Relaxed surfaces of Fe2O3 (R-3c)

Miller indices refer to the conventional cell with roughly a = 5.0 Å, c = 13.8 Å. A slab's termination, or an adsorbate's site, needn't be the most stable one. Unless it was free, the lattice is the bulk crystal's, which may come from another functional.

A (0001) slab (24 Fe and 36 O atoms), relaxed in r2SCAN+U:
60
Lattice="0 8.7436 0 -7.5722 4.3718 0 0 0 22.7318" pbc="T T F"
Fe -0.004 0.006 6.393
Fe -2.53 4.377 6.389
Fe -5.051 8.746 6.407
O -1.698 2.807 6.662
O -4.304 4.437 6.667
O -6.636 5.883 6.663
O -1.588 5.881 6.665
O -4.219 7.174 6.663
O -6.829 8.81 6.667
O -1.78 8.809 6.666
O -4.112 10.256 6.662
O -6.747 11.55 6.666
Fe -5.054 2.919 7.561
Fe -0.007 2.919 7.56
Fe -2.529 7.29 7.563
Fe -2.53 1.461 7.96
Fe -5.053 5.832 7.963
Fe -0.006 5.832 7.962
O -0.786 1.555 8.938
O -3.483 2.922 8.942
O -5.846 4.276 8.94
O -0.797 4.275 8.94
O -3.31 5.926 8.943
O -6.005 7.295 8.942
O -0.959 7.294 8.944
O -3.322 8.648 8.938
O -5.834 10.297 8.941
Fe -0.007 0.004 9.839
Fe -2.53 4.373 9.839
Fe -5.052 8.746 9.842
Fe -0.004 2.918 10.376
Fe -2.527 7.286 10.379
Fe -5.054 11.66 10.377
O -1.737 3.015 11.277
O -4.101 4.368 11.275
O -6.796 5.738 11.275
O -1.748 5.735 11.277
O -4.261 7.387 11.277
O -6.624 8.74 11.276
O -1.575 8.741 11.272
O -4.272 10.108 11.277
O -6.785 11.759 11.279
Fe -5.053 5.831 12.253
Fe -0.005 5.83 12.257
Fe -2.528 10.201 12.254
Fe -2.528 4.373 12.655
Fe -5.051 8.745 12.657
Fe -0.005 8.743 12.655
O -3.278 2.853 13.549
O -0.947 1.408 13.553
O -5.887 4.487 13.554
O -0.837 4.485 13.555
O -3.47 5.78 13.554
O -5.799 7.226 13.552
O -0.757 7.225 13.551
O -3.359 8.855 13.553
O -5.994 10.153 13.555
Fe -0.004 2.914 13.817
Fe -2.531 7.285 13.835
Fe -5.054 11.661 13.82

A (0001) slab with CO added as an adsorbate (1 C, 24 Fe and 37 O atoms), relaxed in r2SCAN+U with the first 18 atoms held:
62
Lattice="0 8.7436 0 -7.5722 4.3718 0 0 0 22.7318" pbc="T T F"
Fe -0.004 0.006 6.393
Fe -2.53 4.377 6.389
Fe -5.051 8.746 6.407
O -1.698 2.807 6.662
O -4.304 4.437 6.667
O -6.636 5.883 6.663
O -1.588 5.881 6.665
O -4.219 7.174 6.663
O -6.829 8.81 6.667
O -1.78 8.809 6.666
O -4.112 10.256 6.662
O -6.747 11.55 6.666
Fe -5.054 2.919 7.561
Fe -0.007 2.919 7.56
Fe -2.529 7.29 7.563
Fe -2.53 1.461 7.96
Fe -5.053 5.832 7.963
Fe -0.006 5.832 7.962
O -0.782 1.55 8.935
O -0.803 4.274 8.936
O -3.311 5.927 8.938
O -6.003 7.302 8.936
O -0.958 7.294 8.939
O -3.321 8.648 8.935
O -5.837 10.294 8.95
O -3.476 2.922 8.953
O -5.846 4.281 8.952
Fe -2.537 4.39 9.854
Fe -5.038 8.747 9.856
Fe -0.015 8.733 9.854
Fe -0.003 2.917 10.312
Fe -5.051 2.917 10.385
Fe -2.529 7.288 10.395
O -1.679 2.997 11.333
O -4.085 4.368 11.277
O -1.749 5.725 11.259
O -6.808 5.792 11.328
O -4.27 7.395 11.26
O -6.663 8.705 11.323
O -1.566 8.745 11.257
O -4.278 10.098 11.278
O -6.791 11.772 11.278
Fe -5.022 5.842 12.279
Fe -0.029 5.85 12.277
Fe -2.535 10.169 12.28
Fe -2.535 4.389 12.683
Fe -5.037 8.741 12.683
Fe -0.014 8.731 12.681
Fe -0.01 2.913 13.231
O -3.285 2.851 13.548
O -5.877 4.48 13.548
O -0.842 4.503 13.548
O -5.788 7.221 13.544
O -5.993 10.162 13.549
O -0.959 1.393 13.551
O -3.453 5.812 13.56
O -0.789 7.225 13.555
O -3.345 8.827 13.56
Fe -5.053 11.658 13.845
Fe -2.529 7.288 14.055
C -2.418 7.233 16.242
O -2.314 7.18 17.357

A (0001) slab (24 Fe and 36 O atoms), relaxed in r2SCAN+U with the first 18 atoms held:
60
Lattice="0 8.7436 0 -7.5722 4.3718 0 0 0 22.7318" pbc="T T F"
Fe -0.004 0.006 6.393
Fe -2.53 4.377 6.389
Fe -5.051 8.746 6.407
O -1.698 2.807 6.662
O -4.304 4.437 6.667
O -6.636 5.883 6.663
O -1.588 5.881 6.665
O -4.219 7.174 6.663
O -6.829 8.81 6.667
O -1.78 8.809 6.666
O -4.112 10.256 6.662
O -6.747 11.55 6.666
Fe -5.054 2.919 7.561
Fe -0.007 2.919 7.56
Fe -2.529 7.29 7.563
Fe -2.53 1.461 7.96
Fe -5.053 5.832 7.963
Fe -0.006 5.832 7.962
O -0.784 1.55 8.938
O -0.802 4.275 8.939
O -3.311 5.927 8.938
O -6.004 7.301 8.938
O -0.959 7.294 8.938
O -3.322 8.648 8.935
O -5.837 10.294 8.95
O -3.478 2.922 8.951
O -5.846 4.28 8.951
Fe -2.537 4.387 9.852
Fe -5.039 8.747 9.854
Fe -0.014 8.734 9.852
Fe -0.006 2.918 10.321
Fe -5.054 2.918 10.388
Fe -2.53 7.289 10.385
O -1.693 3.003 11.321
O -4.086 4.372 11.272
O -1.753 5.735 11.269
O -6.808 5.786 11.321
O -4.264 7.394 11.269
O -6.66 8.709 11.321
O -1.573 8.74 11.268
O -4.279 10.096 11.272
O -6.798 11.773 11.272
Fe -5.03 5.837 12.273
Fe -0.022 5.851 12.273
Fe -2.538 10.181 12.272
Fe -2.538 4.382 12.679
Fe -0.008 8.736 12.679
Fe -5.044 8.75 12.68
Fe -0.006 2.918 13.306
O -0.963 1.395 13.544
O -3.298 2.851 13.544
O -5.874 4.472 13.543
O -0.845 4.508 13.544
O -5.781 7.221 13.544
O -5.99 10.174 13.544
O -3.464 5.797 13.57
O -0.77 7.228 13.569
O -3.356 8.845 13.57
Fe -5.054 2.918 13.908
Fe -2.53 7.29 13.927

A (0001) slab with H2O added as an adsorbate (24 Fe, 2 H and 37 O atoms), relaxed in r2SCAN+U with the first 18 atoms held:
63
Lattice="0 8.7436 0 -7.5722 4.3718 0 0 0 22.7318" pbc="T T F"
Fe -0.004 0.006 6.393
Fe -2.53 4.377 6.389
Fe -5.051 8.746 6.407
O -1.698 2.807 6.662
O -4.304 4.437 6.667
O -6.636 5.883 6.663
O -1.588 5.881 6.665
O -4.219 7.174 6.663
O -6.829 8.81 6.667
O -1.78 8.809 6.666
O -4.112 10.256 6.662
O -6.747 11.55 6.666
Fe -5.054 2.919 7.561
Fe -0.007 2.919 7.56
Fe -2.529 7.29 7.563
Fe -2.53 1.461 7.96
Fe -5.053 5.832 7.963
Fe -0.006 5.832 7.962
O -0.789 1.544 8.949
O -5.845 4.281 8.944
O -3.304 5.918 8.935
O -5.998 7.298 8.945
O -0.956 7.301 8.935
O -3.328 8.648 8.927
O -5.835 10.293 8.943
O -3.473 2.922 8.952
O -0.806 4.281 8.95
Fe -2.544 4.377 9.879
Fe -5.046 8.758 9.87
Fe -7.569 13.102 9.868
Fe -0.007 2.915 10.32
Fe -2.529 7.29 10.322
Fe -5.049 11.656 10.403
O -1.685 3.014 11.346
O -4.065 4.364 11.258
O -6.819 5.769 11.309
O -1.765 5.801 11.336
O -4.214 7.375 11.31
O -6.645 8.705 11.304
O -1.613 8.691 11.334
O -4.274 10.087 11.258
O -6.802 11.775 11.253
Fe -5.038 5.801 12.288
Fe -7.551 10.223 12.292
Fe -2.566 10.204 12.321
Fe -7.552 4.361 12.704
Fe -2.555 4.356 12.732
Fe -5.046 8.749 12.705
Fe -0.021 2.915 13.275
Fe -2.503 7.279 13.269
O -5.839 4.449 13.521
O -0.834 4.512 13.548
O -5.8 7.209 13.524
O -5.967 10.184 13.525
O -0.954 1.391 13.555
O -3.326 2.846 13.585
O -3.482 5.783 13.565
O -0.709 7.223 13.607
O -3.357 8.856 13.564
Fe -5.064 11.651 14.112
H -6.891 11.131 15.646
O -6.138 11.678 15.93
H -6.499 3.83 15.993

A (0001) slab with H2O added as an adsorbate (24 Fe, 2 H and 37 O atoms), relaxed in r2SCAN+U with the first 18 atoms held:
63
Lattice="0 8.7436 0 -7.5722 4.3718 0 0 0 22.7318" pbc="T T F"
Fe -0.004 0.006 6.393
Fe -2.53 4.377 6.389
Fe -5.051 8.746 6.407
O -1.698 2.807 6.662
O -4.304 4.437 6.667
O -6.636 5.883 6.663
O -1.588 5.881 6.665
O -4.219 7.174 6.663
O -6.829 8.81 6.667
O -1.78 8.809 6.666
O -4.112 10.256 6.662
O -6.747 11.55 6.666
Fe -5.054 2.919 7.561
Fe -0.007 2.919 7.56
Fe -2.529 7.29 7.563
Fe -2.53 1.461 7.96
Fe -5.053 5.832 7.963
Fe -0.006 5.832 7.962
O -3.481 2.923 8.939
O -5.841 4.277 8.935
O -3.304 5.921 8.94
O -6.006 7.294 8.941
O -0.957 7.303 8.938
O -3.325 8.648 8.932
O -5.834 10.298 8.936
O -0.796 1.55 8.956
O -0.805 4.283 8.958
Fe -7.552 4.372 9.846
Fe -5.063 8.755 9.848
Fe -2.548 4.36 9.863
Fe -2.531 7.298 10.31
Fe -0.022 2.918 10.384
Fe -5.049 11.653 10.402
O -6.805 11.769 11.245
O -1.75 3.037 11.304
O -4.079 4.373 11.256
O -6.811 5.728 11.263
O -4.228 7.377 11.295
O -6.618 8.739 11.261
O -4.259 10.099 11.253
O -1.762 5.83 11.365
O -1.627 8.686 11.372
Fe -2.567 1.493 12.32
Fe -5.05 5.807 12.263
Fe -7.533 10.205 12.258
Fe -7.549 4.394 12.666
Fe -2.559 4.353 12.718
Fe -5.043 8.748 12.667
Fe -2.471 7.289 13.211
O -5.844 4.465 13.501
O -3.475 5.803 13.535
O -5.817 7.224 13.533
O -3.356 8.851 13.541
O -5.961 10.183 13.485
O -0.934 1.427 13.565
O -3.34 2.861 13.618
O -0.834 4.499 13.557
O -0.674 7.241 13.638
Fe -0.005 2.937 13.856
Fe -5.098 11.657 14.11
H -7.254 11.487 15.114
O -6.477 11.624 15.727
H -6.617 12.503 16.095

A (0001) slab with H2O added as an adsorbate (24 Fe, 2 H and 37 O atoms), relaxed in r2SCAN+U with the first 18 atoms held:
63
Lattice="0 8.7436 0 -7.5722 4.3718 0 0 0 22.7318" pbc="T T F"
Fe -0.004 0.006 6.393
Fe -2.53 4.377 6.389
Fe -5.051 8.746 6.407
O -1.698 2.807 6.662
O -4.304 4.437 6.667
O -6.636 5.883 6.663
O -1.588 5.881 6.665
O -4.219 7.174 6.663
O -6.829 8.81 6.667
O -1.78 8.809 6.666
O -4.112 10.256 6.662
O -6.747 11.55 6.666
Fe -5.054 2.919 7.561
Fe -0.007 2.919 7.56
Fe -2.529 7.29 7.563
Fe -2.53 1.461 7.96
Fe -5.053 5.832 7.963
Fe -0.006 5.832 7.962
O -0.778 1.545 8.937
O -3.475 2.931 8.949
O -0.8 4.276 8.935
O -3.311 5.937 8.936
O -6.003 7.296 8.946
O -0.964 7.291 8.928
O -3.317 8.65 8.932
O -5.855 4.293 8.963
O -5.84 10.292 8.953
Fe -0.044 8.708 9.843
Fe -2.54 4.412 9.863
Fe -5.023 8.743 9.863
Fe -0.003 2.918 10.274
Fe -5.048 2.945 10.398
Fe -2.53 7.287 10.419
O -4.278 10.086 11.223
O -6.808 11.798 11.243
O -1.667 2.995 11.314
O -4.063 4.395 11.252
O -1.732 5.741 11.274
O -4.255 7.405 11.288
O -1.551 8.76 11.271
O -6.675 8.676 11.36
O -6.848 5.875 11.461
Fe -2.586 10.21 12.184
Fe -4.987 5.823 12.346
Fe -7.562 10.235 12.319
Fe -7.468 4.311 12.678
Fe -2.53 4.351 12.703
Fe -4.994 8.799 12.732
Fe -7.447 7.37 13.052
O -3.289 2.815 13.48
O -5.805 4.433 13.517
O -0.809 4.487 13.528
O -5.946 10.237 13.483
O -0.912 1.448 13.612
O -3.421 5.789 13.591
O -5.717 7.26 13.588
O -0.75 7.256 13.596
O -3.271 8.865 13.563
Fe -2.509 7.282 13.962
Fe -4.998 2.902 14.27
H -1.37 1.447 14.459
O -4.92 11.573 16.094
H -5.533 10.998 16.557
